Relaxed structures from a DFT study of interstitial H in amorphous In-Ga-Zn oxide (In:Ga:Zn = 3:2:1)

They can include metastable forms and reference structures, such as a clean host or a free molecule. Learned potentials proposed many of the starting structures, and made any amorphous part.

A periodic cell (Ga24HIn36O102Zn12, charge -1), relaxed in r2SCAN:
175
Lattice="13.0751 0 0 0 13.0751 0 0 0 13.0751" pbc="T T T"
O 6.444 2.989 0.107
O 11.697 0.402 0.4
In 7.799 7.454 0.358
In 8.154 1.898 0.595
In 12.161 2.39 0.69
Zn 12.607 7.39 0.749
O 1.101 1.21 0.802
O 4.159 6.086 0.84
O 6.02 8.676 0.833
Zn 2.205 2.903 0.891
In 9.339 4.729 0.881
O 1.068 11.601 0.878
In 7.001 12.073 1.008
O 10.759 11.131 1.124
O 0.406 3.855 1.218
O 7.373 5.549 1.202
In 5.573 4.486 1.307
O 3.134 9.066 1.356
Ga 4.529 7.782 1.492
O 3.507 13.065 1.52
In 12.634 10.271 1.58
Ga 9.652 9.619 1.702
O 9.093 0.493 1.826
O 11.204 8.375 1.834
O 6.554 0.807 2.008
O 3.912 3.196 2.064
Ga 1.704 12.976 2.133
Zn 4.692 1.317 2.23
O 8.017 10.798 2.217
O 0.624 6.86 2.298
O 8.591 3.232 2.442
O 10.884 5.07 2.392
O 8.543 8.085 2.376
In 10.942 12.91 2.407
Ga 3.388 10.334 2.744
O 11.726 2.04 2.888
In 13.063 4.967 2.861
In 6.773 9.158 2.935
O 5.196 10.718 2.872
O 12.883 12.607 3.104
In 10.221 6.982 3.196
O 5.381 7.58 3.193
Zn 10.349 3.417 3.394
O 2.338 11.672 3.442
O 1.667 1.33 3.483
O 5.631 4.697 3.493
In 8.124 1.052 3.574
O 0.062 9.722 3.571
O 10.133 10.107 3.611
O 1.822 4.413 3.724
Zn 7.611 4.448 3.699
Ga 3.656 4.223 3.828
In 1.326 7.952 3.826
Ga 12.967 1.335 4.116
O 3.043 9.071 4.081
Zn 8.668 11.267 4.13
O 4.685 0.693 4.26
O 8.909 5.752 4.277
O 9.891 12.911 4.298
Ga 5.421 6.347 4.582
Ga 11.495 9.444 4.573
In 5.521 11.773 4.61
Ga 2.956 1.237 4.742
O 7.426 2.597 4.821
O 11.439 7.65 4.841
O 7.232 9.973 4.843
In 0.679 11.506 4.779
O 12.314 4.975 4.967
O 3.743 5.79 5.014
O 7.31 12.71 4.956
O 10.268 2.754 5.212
O 3.663 2.914 5.211
Zn 1.351 4.233 5.529
O 12.672 0.14 5.635
O 0.219 2.572 5.604
In 5.567 2.096 5.721
O 1.345 7.372 5.757
Ga 3.146 9.593 5.852
O 11.92 10.626 5.933
Ga 11.713 3.535 6.019
O 6.585 6.224 5.962
O 4.256 11.089 6.04
O 2.276 0.355 6.18
Ga 8.673 2.696 6.249
In 10.746 12.517 6.18
In 8.695 6.361 6.259
O 1.535 10.349 6.276
In 12.563 6.57 6.422
Ga 8 9.737 6.521
O 9.04 8.327 6.828
O 4.073 8.381 6.812
O 8.685 4.345 6.902
O 9.166 11.229 6.869
Zn 0.665 1.126 7.001
In 2.984 6.512 7.002
O 5.59 0.37 7.132
O 8.904 1.102 7.111
O 1.155 5.126 7.196
In 7.499 12.545 7.213
O 6.288 3.035 7.392
O 10.607 6.277 7.48
In 3.565 12.488 7.498
Zn 6.306 5.045 7.623
O 6.731 10.541 7.59
In 0.037 10.021 7.688
O 11.609 3.705 7.814
O 4.395 5.275 8.008
O 12.811 7.926 8.053
O 11.035 12.953 8.239
In 5.025 9.6 8.29
In 10.557 8.073 8.546
O 3.267 10.77 8.615
In 9.706 4.613 8.697
O 0.525 1.724 8.789
In 0.409 3.892 8.789
O 7.783 5.889 8.76
O 0.714 11.727 8.815
In 5.545 1.722 8.872
O 11.357 10.006 8.855
Zn 9.916 11.282 8.933
O 3.62 0.842 8.974
Ga 9.681 1.037 8.996
O 2.624 7.285 9.032
O 5.614 7.758 9.16
O 8.413 12.661 9.27
O 9.305 2.711 9.535
O 2.371 3.621 9.536
Ga 3.966 4.493 9.593
Ga 7.335 7.343 9.744
O 8.831 8.498 9.68
In 12.578 0.118 9.804
Ga 1.996 10.957 9.931
In 0.743 7.275 9.955
O 5.216 3.299 10.147
Ga 4.089 7.382 10.138
H 5.196 10.24 10.056
O 0.216 5.306 10.287
In 2.383 1.765 10.357
O 0.984 9.397 10.369
O 6.152 0.733 10.621
O 10.396 4.903 10.583
O 11.557 7.748 10.603
O 10.721 0.798 10.684
Ga 7.393 12.534 10.85
O 4.168 5.737 10.974
O 10.038 10.746 10.968
O 1.18 0.32 11.149
Zn 10.594 2.937 11.097
In 12.025 9.783 11.058
O 7.309 10.74 11.129
Ga 8.665 9.496 11.266
O 7.081 7.972 11.489
Ga 10.917 6.294 11.583
O 2.743 11.058 11.621
O 12.371 11.765 11.572
O 3.983 8.446 11.659
Zn 5.416 2.26 11.761
O 12.508 3.001 11.751
In 5.635 9.673 11.883
O 3.634 1.556 12.072
Ga 0.342 4.597 12.072
O 1.69 7.083 12.057
In 10.361 12.405 12.249
Ga 3.01 5.862 12.427
In 2.106 9.15 12.442
O 2.163 4.241 12.456
O 8.249 13.045 12.476
In 3.67 12.641 12.586
Ga 0.366 12.868 12.743
O 12.227 5.836 12.798
O 9.542 6.42 12.814
O 5.432 11.567 12.869
O 0.009 9.131 12.967
O 9.932 2.931 13.052
O 8.951 9.224 13.054

A periodic cell (Ga24HIn36O102Zn12, charge -1), relaxed in HSE06:
175
Lattice="13.0751 0 0 0 13.0751 0 0 0 13.0751" pbc="T T T"
O 6.42 2.963 0.137
O 11.687 0.409 0.39
In 7.807 7.448 0.353
In 8.147 1.909 0.617
In 12.161 2.385 0.697
O 1.094 1.224 0.807
O 4.166 6.085 0.838
Zn 12.608 7.4 0.773
O 6.026 8.658 0.831
In 9.334 4.736 0.897
O 1.057 11.625 0.867
Zn 2.149 2.959 0.994
In 7.027 12.075 0.987
O 10.763 11.133 1.137
O 7.366 5.543 1.167
O 0.357 3.839 1.305
In 5.574 4.49 1.308
O 3.143 9.058 1.356
O 3.504 0 1.507
Ga 4.536 7.777 1.495
In 12.638 10.296 1.566
Ga 9.656 9.61 1.7
O 9.093 0.519 1.845
O 11.193 8.368 1.846
O 6.561 0.782 2.007
O 3.915 3.207 2.082
Ga 1.706 12.977 2.119
Zn 4.699 1.317 2.221
O 8.009 10.796 2.203
O 0.619 6.867 2.331
O 8.585 3.25 2.447
O 10.866 5.082 2.416
O 8.535 8.082 2.367
In 10.935 12.915 2.401
Ga 3.384 10.307 2.755
O 11.708 2.005 2.89
In 13.054 4.993 2.901
In 6.775 9.155 2.924
O 5.183 10.693 2.892
O 12.869 12.593 3.095
In 10.201 6.989 3.208
O 5.377 7.591 3.2
Zn 10.349 3.393 3.383
O 2.323 11.652 3.415
O 1.667 1.306 3.489
O 5.635 4.714 3.486
In 8.111 1.027 3.583
O 0.052 9.722 3.55
O 10.117 10.082 3.609
O 1.832 4.423 3.729
Zn 7.615 4.456 3.711
Ga 3.663 4.23 3.842
In 1.303 7.962 3.852
Ga 12.964 1.315 4.107
O 3.018 9.066 4.099
Zn 8.665 11.251 4.123
O 4.692 0.689 4.258
O 8.883 5.789 4.296
O 9.891 12.894 4.299
Ga 11.492 9.434 4.549
Ga 5.42 6.353 4.582
In 5.518 11.772 4.595
Ga 2.966 1.235 4.736
O 7.431 2.575 4.821
O 11.445 7.646 4.834
O 7.236 9.955 4.829
In 0.678 11.49 4.752
O 7.303 12.69 4.946
O 12.326 4.976 4.987
O 3.754 5.788 5.033
O 10.267 2.766 5.217
O 3.688 2.904 5.197
Zn 1.341 4.229 5.528
O 12.688 0.114 5.618
O 0.205 2.561 5.586
In 5.575 2.088 5.719
O 1.331 7.345 5.76
Ga 3.144 9.612 5.864
O 11.917 10.608 5.915
Ga 11.715 3.531 6.022
O 6.574 6.226 5.967
O 4.246 11.109 6.015
O 2.309 0.371 6.188
Ga 8.675 2.702 6.247
In 10.765 12.48 6.158
In 8.672 6.362 6.282
O 1.514 10.342 6.26
In 12.554 6.569 6.435
Ga 7.99 9.733 6.509
O 4.05 8.404 6.841
O 9.16 11.227 6.843
O 8.704 4.347 6.906
O 9.007 8.319 6.853
Zn 0.678 1.119 6.976
In 2.98 6.521 7.011
O 5.62 0.38 7.128
O 8.869 1.119 7.128
O 1.171 5.117 7.199
In 7.51 12.539 7.203
O 6.266 3.05 7.376
O 10.604 6.295 7.486
In 3.606 12.503 7.486
Zn 6.278 5.058 7.63
O 6.717 10.545 7.564
In 0.021 10.017 7.672
O 11.635 3.738 7.809
O 4.369 5.286 8.034
O 12.81 7.932 8.052
O 11.038 12.959 8.202
In 5.034 9.604 8.309
In 10.549 8.072 8.558
O 3.287 10.801 8.611
In 9.721 4.62 8.692
O 0.526 1.722 8.761
In 0.435 3.885 8.778
O 7.776 5.892 8.757
O 11.351 9.996 8.842
O 0.696 11.696 8.828
O 3.651 0.869 8.932
In 5.568 1.743 8.861
Zn 9.932 11.288 8.927
Ga 9.688 1.036 8.979
O 2.618 7.287 9.037
O 5.611 7.766 9.181
O 8.438 12.645 9.258
O 9.351 2.715 9.523
O 2.363 3.602 9.591
Ga 3.952 4.484 9.609
Ga 7.335 7.34 9.749
O 8.837 8.482 9.702
In 12.582 0.121 9.782
Ga 2.001 10.932 9.915
In 0.744 7.276 9.951
O 5.222 3.306 10.141
Ga 4.08 7.377 10.145
H 5.207 10.256 10.057
In 2.414 1.723 10.337
O 0.229 5.306 10.265
O 0.989 9.385 10.373
O 6.229 0.76 10.579
O 10.386 4.935 10.574
O 11.56 7.761 10.609
O 10.731 0.774 10.655
Ga 7.426 12.533 10.84
O 4.143 5.735 10.984
O 10.057 10.738 10.976
O 1.13 0.375 11.14
Zn 10.574 2.963 11.107
In 12.044 9.787 11.053
O 7.321 10.74 11.13
Ga 8.68 9.5 11.27
O 7.084 7.964 11.495
Ga 10.913 6.309 11.59
O 3.987 8.476 11.64
O 2.708 11.071 11.619
O 12.377 11.762 11.572
Zn 5.443 2.246 11.741
O 12.468 3.034 11.788
In 5.661 9.653 11.884
O 3.687 1.467 11.996
Ga 0.328 4.614 12.042
O 1.709 7.098 12.042
In 10.379 12.409 12.227
Ga 2.998 5.861 12.442
In 2.113 9.149 12.437
O 2.116 4.267 12.523
O 8.267 13.039 12.479
In 3.692 12.6 12.599
Ga 0.362 12.888 12.733
O 12.244 5.862 12.784
O 9.549 6.413 12.829
O 5.452 11.541 12.876
O 0.026 9.139 12.983
O 9.895 2.945 13.058
O 8.956 9.214 13.053

A periodic cell (Ga24HIn36O102Zn12, charge -1), relaxed in r2SCAN:
175
Lattice="13.0751 0 0 0 13.0751 0 0 0 13.0751" pbc="T T T"
O 6.385 2.883 0.245
In 7.815 7.44 0.297
O 11.76 0.368 0.47
Zn 2.332 2.841 0.547
In 12.2 2.36 0.619
In 8.155 1.818 0.708
Zn 12.58 7.41 0.71
O 1.23 1.173 0.758
O 4.183 6.124 0.796
O 0.496 3.878 0.934
In 9.293 4.742 0.86
O 6.042 8.663 0.916
O 1.098 11.603 0.914
O 10.703 11.11 0.981
O 7.325 5.601 1.085
O 3.252 9.132 1.24
In 5.606 4.514 1.339
O 3.795 12.983 1.328
In 12.615 10.3 1.528
Ga 4.535 7.768 1.553
Ga 9.614 9.621 1.624
In 6.268 11.828 1.592
O 11.208 8.441 1.772
O 3.913 3.246 1.982
Ga 1.949 12.991 2.006
O 6.642 0.737 2.089
Zn 4.75 1.455 2.107
O 9.453 1.075 2.19
O 0.46 6.734 2.259
O 8.615 8.077 2.328
O 7.905 10.777 2.291
O 8.438 3.456 2.415
O 10.833 5.077 2.351
In 10.771 12.62 2.485
In 12.973 4.74 2.714
Ga 3.306 10.267 2.735
O 12.035 2.542 2.866
O 5.137 10.708 3.037
In 6.866 9.01 3.084
O 12.718 12.692 3.142
Zn 10.205 3.166 3.208
In 10.297 6.962 3.179
O 5.338 7.583 3.265
O 1.661 1.268 3.392
O 2.402 11.722 3.401
O 5.611 4.696 3.511
O 0.044 9.856 3.543
O 10.225 10.303 3.452
O 1.767 4.418 3.601
In 8.047 0.917 3.727
Ga 3.585 4.195 3.734
Zn 7.631 4.557 3.821
In 0.967 7.888 3.785
O 2.798 8.937 3.886
O 4.582 0.83 4.023
Ga 12.945 1.377 4.008
Zn 8.574 11.141 4.198
O 8.904 5.92 4.354
O 9.729 12.784 4.401
Ga 11.481 9.586 4.536
Ga 5.33 6.313 4.638
Ga 2.886 1.255 4.707
O 11.599 7.768 4.734
In 0.672 11.66 4.774
In 5.119 11.976 4.788
O 7.399 2.53 4.88
O 7.544 9.645 4.936
O 12.337 5.064 4.953
O 3.664 5.688 5.001
O 7.136 12.501 4.966
O 10.248 2.758 5.138
O 3.517 2.939 5.194
Zn 1.321 4.274 5.418
O 0.238 2.61 5.517
O 12.524 0.236 5.626
In 5.435 2.174 5.698
Ga 2.808 9.228 5.708
O 1.382 7.575 5.762
Ga 11.707 3.578 5.897
O 6.568 6.131 5.936
O 2.107 0.222 6.021
O 4.061 10.744 6.04
O 11.831 10.7 5.957
Ga 8.71 2.654 6.258
O 1.48 10.399 6.259
In 10.634 12.614 6.277
In 8.646 6.43 6.355
In 12.581 6.618 6.423
O 4.043 8.121 6.497
O 5.041 0.226 6.571
Ga 8.1 9.796 6.684
Zn 0.573 1.192 6.916
O 8.625 4.317 6.907
In 2.996 6.351 7.003
O 9.133 8.372 6.988
O 9.015 1.062 7.138
O 1.166 5.17 7.112
O 9.084 11.35 7.136
In 7.192 12.664 7.183
O 6.186 2.91 7.426
O 10.64 6.287 7.463
O 6.662 10.56 7.528
In 3.274 12.326 7.469
Zn 6.397 4.893 7.582
O 11.65 3.701 7.717
In 4.95 9.504 7.744
In 13.073 10.077 7.669
O 12.818 7.961 8.05
O 4.534 5.343 8.054
O 11.07 12.935 8.348
In 9.794 4.609 8.624
O 7.785 5.994 8.636
In 10.607 8.073 8.604
O 0.582 1.753 8.714
In 0.445 3.918 8.732
O 0.939 11.759 8.745
O 3.557 10.691 8.773
In 5.646 1.388 8.915
O 2.649 7.336 8.926
O 11.407 10.043 8.912
O 3.64 0.637 9.012
Zn 9.927 11.319 8.983
Ga 9.768 1.087 9.091
O 5.644 8.076 9.118
O 2.468 3.631 9.347
H 7.682 13.035 9.268
O 9.336 2.768 9.528
Ga 4.09 4.445 9.569
Ga 7.312 7.394 9.69
In 12.677 0.144 9.788
O 8.866 8.459 9.781
O 8.484 12.847 9.816
In 0.805 7.298 9.945
Ga 2.135 10.91 9.92
Ga 4.134 7.449 10
O 5.226 3.109 10.074
In 2.429 1.803 10.244
O 0.276 5.322 10.231
O 1.046 9.431 10.361
O 10.375 4.981 10.531
O 11.601 7.793 10.604
O 10.855 0.906 10.712
O 4.272 5.808 10.872
O 7.168 10.614 10.872
O 10.056 10.822 10.967
O 1.179 0.448 11.139
O 5.803 0.487 11.066
Zn 10.584 3.026 11.116
In 12.079 9.819 11.058
Ga 8.7 9.607 11.214
O 3.993 8.687 11.387
O 6.925 7.746 11.477
O 12.429 11.795 11.543
Ga 7.142 12.373 11.464
Ga 10.927 6.331 11.558
O 2.762 11.209 11.629
O 12.498 3.038 11.679
Zn 5.38 2.38 11.813
O 1.823 7.168 11.983
In 5.755 9.485 11.988
O 3.523 1.761 12.117
Ga 0.38 4.595 12.066
O 2.26 4.296 12.244
In 10.4 12.525 12.211
Ga 3.097 5.903 12.333
In 3.958 12.789 12.276
In 2.164 9.235 12.407
O 12.286 5.899 12.702
Ga 0.441 12.865 12.73
O 8.355 13.022 12.704
O 9.597 6.462 12.831
O 5.655 11.506 12.761
O 0.063 9.153 12.945
O 9.886 2.937 13.04
O 8.791 9.289 13

A periodic cell (Ga24HIn36O102Zn12, charge -1), relaxed in HSE06:
175
Lattice="13.0751 0 0 0 13.0751 0 0 0 13.0751" pbc="T T T"
In 7.807 7.431 0.255
O 6.248 2.735 0.367
O 11.705 0.403 0.46
Zn 2.368 2.861 0.536
O 1.203 1.187 0.733
In 8.092 1.792 0.717
In 12.352 2.341 0.68
Zn 12.59 7.43 0.724
O 7.219 5.558 0.846
O 4.135 6.121 0.781
In 9.21 4.77 0.918
O 6.027 8.638 0.89
O 1.056 11.632 0.913
O 0.543 3.931 0.956
O 3.243 9.141 1.235
O 10.662 11.139 1.168
In 5.561 4.495 1.316
O 3.761 12.987 1.299
Ga 4.513 7.763 1.523
In 12.581 10.329 1.535
In 6.27 11.745 1.612
Ga 9.579 9.583 1.679
O 11.199 8.448 1.774
O 3.869 3.183 1.925
Ga 1.939 12.992 1.99
O 6.692 0.631 2.117
Zn 4.798 1.425 2.058
O 9.428 1.267 2.262
O 0.467 6.78 2.286
O 8.565 7.964 2.281
O 7.88 10.685 2.312
O 10.855 5.112 2.352
In 10.803 12.832 2.412
O 8.374 3.677 2.569
In 12.985 4.795 2.711
Ga 3.286 10.26 2.744
O 12.035 2.535 2.86
O 5.108 10.698 3.041
In 6.886 8.917 3.112
O 12.713 12.74 3.141
Zn 10.18 3.23 3.212
In 10.348 7.014 3.197
O 5.298 7.569 3.249
O 1.685 1.262 3.371
O 5.441 4.692 3.417
O 2.362 11.714 3.376
O 13.049 9.914 3.546
O 1.775 4.422 3.577
O 10.009 9.918 3.633
Ga 3.57 4.136 3.681
In 8.05 0.871 3.769
In 0.887 7.936 3.835
O 2.74 8.951 3.889
O 4.62 0.764 3.993
Ga 12.982 1.399 4.009
Zn 7.648 4.724 4.043
Zn 8.549 11.073 4.207
O 9.762 12.692 4.313
O 9.075 6.035 4.475
Ga 5.239 6.253 4.573
Ga 11.462 9.573 4.598
Ga 2.931 1.193 4.663
O 11.771 7.765 4.742
In 0.658 11.667 4.758
In 5.176 11.925 4.797
O 7.421 2.452 4.944
O 12.402 5.076 4.968
O 7.359 9.641 4.985
O 7.179 12.46 5.004
O 10.288 2.779 5.143
O 3.554 2.882 5.133
O 3.626 5.636 5.08
Zn 1.369 4.302 5.403
O 0.285 2.614 5.502
O 12.527 0.243 5.622
O 6.667 5.809 5.632
In 5.445 2.137 5.691
Ga 2.789 9.211 5.712
O 1.423 7.589 5.786
Ga 11.764 3.583 5.866
O 2.131 0.215 6.007
O 4.051 10.748 6.035
O 11.818 10.717 5.979
O 1.452 10.394 6.236
In 10.63 12.616 6.245
Ga 8.762 2.649 6.265
In 8.682 6.438 6.444
O 5.062 0.2 6.537
In 12.631 6.621 6.453
O 4.064 8.138 6.5
Ga 8.092 9.798 6.672
Zn 0.607 1.192 6.895
O 8.684 4.293 6.97
In 3.019 6.375 7.027
O 9.182 8.409 6.953
O 9.074 1.05 7.119
O 1.208 5.181 7.113
O 9.081 11.356 7.112
In 7.204 12.656 7.222
O 6.111 2.924 7.417
In 3.318 12.345 7.444
Zn 6.391 4.877 7.524
O 10.684 6.302 7.505
O 6.681 10.554 7.574
O 11.755 3.708 7.687
In 4.941 9.543 7.731
In 13.069 10.091 7.665
O 4.569 5.393 8.077
O 12.831 7.98 8.062
O 11.088 12.918 8.33
O 7.695 6.154 8.45
In 9.978 4.551 8.593
In 10.622 8.091 8.615
O 0.617 1.754 8.701
In 0.544 3.921 8.707
O 3.538 10.716 8.752
O 0.912 11.743 8.768
In 5.686 1.403 8.911
O 2.631 7.338 8.938
O 11.42 10.046 8.924
O 3.683 0.651 8.976
Zn 9.934 11.31 8.971
Ga 9.803 1.069 9.081
O 5.597 8.144 9.133
O 2.54 3.604 9.336
H 7.712 13.059 9.307
O 9.409 2.76 9.497
Ga 4.148 4.446 9.569
Ga 7.293 7.485 9.614
O 8.865 8.515 9.736
In 12.677 0.145 9.764
O 8.518 12.848 9.823
Ga 2.129 10.899 9.912
In 0.793 7.287 9.957
Ga 4.112 7.466 10.009
O 5.3 3.125 10.088
In 2.448 1.766 10.205
O 0.28 5.295 10.21
O 1.047 9.426 10.381
O 10.31 5.024 10.523
O 11.585 7.801 10.611
O 10.877 0.892 10.698
O 4.263 5.82 10.868
O 7.179 10.62 10.906
O 10.065 10.809 10.989
O 1.13 0.494 11.125
O 5.814 0.466 11.087
In 12.088 9.819 11.058
Zn 10.483 3.055 11.189
Ga 8.701 9.595 11.229
O 6.976 7.805 11.424
O 3.989 8.71 11.395
Ga 7.144 12.363 11.498
Ga 10.903 6.336 11.576
O 2.739 11.231 11.621
O 12.411 11.792 11.565
Zn 5.371 2.353 11.809
O 12.38 3.089 11.792
O 1.827 7.182 11.956
In 5.757 9.48 11.983
O 3.509 1.722 12.064
Ga 0.354 4.604 12.071
O 2.232 4.293 12.206
In 10.395 12.537 12.172
Ga 3.073 5.895 12.316
In 3.973 12.77 12.278
In 2.157 9.238 12.409
O 12.313 5.954 12.667
Ga 0.439 12.857 12.702
O 8.375 13.012 12.719
O 5.656 11.492 12.783
O 9.608 6.459 12.871
O 9.621 2.994 13.002
O 0.062 9.186 12.964
O 8.814 9.28 13.015

A periodic cell (Ga24HIn36O102Zn12, charge -1), relaxed in r2SCAN:
175
Lattice="13.0751 0 0 0 13.0751 0 0 0 13.0751" pbc="T T T"
O 6.511 3.128 0.001
O 8.758 9.306 0.023
O 11.713 0.381 0.386
In 7.811 7.42 0.439
Zn 2.379 2.75 0.548
In 8.135 1.925 0.552
In 12.236 2.355 0.625
O 1.1 1.205 0.733
Zn 12.547 7.456 0.722
O 4.183 6.106 0.841
O 1.037 11.587 0.85
In 9.403 4.727 0.865
O 0.432 3.897 1.047
O 6.018 8.548 0.975
O 10.698 11.142 1.131
In 7.117 12.126 1.068
In 5.587 4.495 1.305
O 3.207 9.117 1.294
O 3.514 13.042 1.337
O 7.455 5.514 1.379
Ga 4.472 7.754 1.642
In 12.584 10.329 1.578
Ga 9.581 9.664 1.748
O 9.049 0.457 1.766
O 11.152 8.431 1.822
O 6.566 0.921 1.887
O 3.962 3.177 1.978
Ga 1.745 12.968 2.036
Zn 4.669 1.265 2.135
O 0.545 6.865 2.242
O 7.982 10.778 2.297
O 10.9 5.11 2.384
O 8.532 8.092 2.436
In 10.918 12.935 2.381
O 8.612 3.198 2.482
In 0.023 4.926 2.744
Ga 3.377 10.341 2.746
O 11.754 2.117 2.828
In 6.743 9.152 3.058
O 5.16 10.655 3.053
O 12.849 12.624 3.087
In 10.258 7.025 3.218
O 5.304 7.579 3.326
O 1.651 1.32 3.388
Zn 10.375 3.45 3.379
O 2.33 11.705 3.401
In 8.119 1.12 3.532
O 5.623 4.704 3.492
O 1.852 4.458 3.629
Zn 7.634 4.6 3.557
O 13.052 9.83 3.587
O 10.054 10.135 3.683
Ga 3.664 4.114 3.761
In 1.027 7.97 3.828
O 2.834 8.997 3.93
O 4.626 0.596 4.036
Ga 12.964 1.348 4.045
Zn 8.615 11.35 4.173
O 8.97 5.779 4.325
O 9.892 13.018 4.267
Ga 2.937 1.106 4.634
Ga 11.445 9.557 4.638
Ga 5.344 6.304 4.666
O 11.572 7.731 4.803
In 0.689 11.592 4.799
In 5.488 11.749 4.804
O 7.425 2.591 4.888
O 12.387 5.046 4.938
O 7.31 12.749 4.858
O 7.21 9.991 4.954
O 3.626 2.784 5.113
O 3.745 5.573 5.127
O 10.319 2.886 5.219
Zn 1.394 4.273 5.439
In 5.551 1.904 5.538
O 0.272 2.615 5.527
O 12.598 0.222 5.603
Ga 2.939 9.307 5.732
O 1.383 7.471 5.769
O 2.175 0.183 6.032
Ga 11.808 3.603 5.999
O 6.588 6.317 5.982
O 11.879 10.723 5.992
O 4.174 10.743 6.081
Ga 8.758 2.72 6.214
In 10.66 12.663 6.199
In 8.685 6.416 6.285
O 1.515 10.341 6.288
In 12.587 6.607 6.434
O 5.288 0.084 6.607
O 4.053 8.138 6.586
Ga 8.055 9.856 6.598
Zn 0.677 1.168 6.91
O 9.084 8.408 6.864
O 8.451 4.317 6.987
In 2.965 6.384 7.033
O 9.101 11.388 6.966
O 9.013 1.131 7.107
O 5.663 3.134 7.24
O 1.163 5.125 7.151
H 4.794 3.582 7.295
In 3.419 12.316 7.426
In 7.357 12.708 7.433
O 10.565 6.289 7.453
Zn 6.393 5.147 7.617
In 0.007 10.071 7.703
O 6.745 10.587 7.684
O 11.641 3.77 7.794
In 5.014 9.518 7.828
O 4.482 5.308 8.091
O 12.776 7.953 8.059
O 11.064 12.966 8.28
In 10.546 8.096 8.572
O 0.582 1.762 8.695
In 9.699 4.628 8.671
In 0.443 3.921 8.806
O 7.772 5.993 8.776
O 3.57 10.713 8.797
O 0.902 11.746 8.757
O 3.637 0.715 8.893
In 5.645 1.419 8.936
O 11.356 10.047 8.9
O 2.628 7.321 8.983
Zn 9.912 11.327 8.955
Ga 9.702 1.063 9.055
O 5.622 8.029 9.174
O 9.305 2.752 9.538
O 2.451 3.639 9.458
O 8.459 12.694 9.45
In 12.635 0.144 9.739
Ga 4.057 4.479 9.667
Ga 7.297 7.422 9.782
O 8.837 8.495 9.772
Ga 2.121 10.923 9.922
In 0.774 7.318 9.979
O 5.232 3.14 10.072
Ga 4.092 7.49 10.08
In 2.442 1.75 10.232
O 0.274 5.343 10.292
O 1.013 9.439 10.365
O 10.388 4.957 10.551
O 11.569 7.784 10.596
O 10.785 0.877 10.685
O 4.247 5.837 10.948
O 7.109 10.617 10.943
Ga 7.272 12.456 10.903
O 10.014 10.76 11.023
O 5.755 0.41 11.061
O 1.128 0.458 11.095
Zn 10.613 2.989 11.08
In 12.033 9.811 11.068
Ga 8.625 9.563 11.288
O 3.983 8.722 11.453
O 12.386 11.798 11.496
Ga 10.908 6.334 11.561
O 6.995 7.839 11.57
O 2.719 11.229 11.638
O 12.508 3.057 11.699
Zn 5.362 2.333 11.802
O 1.798 7.193 12.036
O 3.531 1.712 12.112
Ga 0.361 4.621 12.113
In 5.719 9.539 12.149
In 10.369 12.477 12.198
O 2.223 4.308 12.361
Ga 3.058 5.921 12.406
In 4.003 12.71 12.405
O 8.241 13.005 12.435
In 2.131 9.275 12.459
Ga 0.426 12.849 12.667
O 12.236 5.906 12.757
O 9.546 6.446 12.823
O 9.922 2.934 13.027
O 0.004 9.177 12.963
O 5.519 11.405 13.072
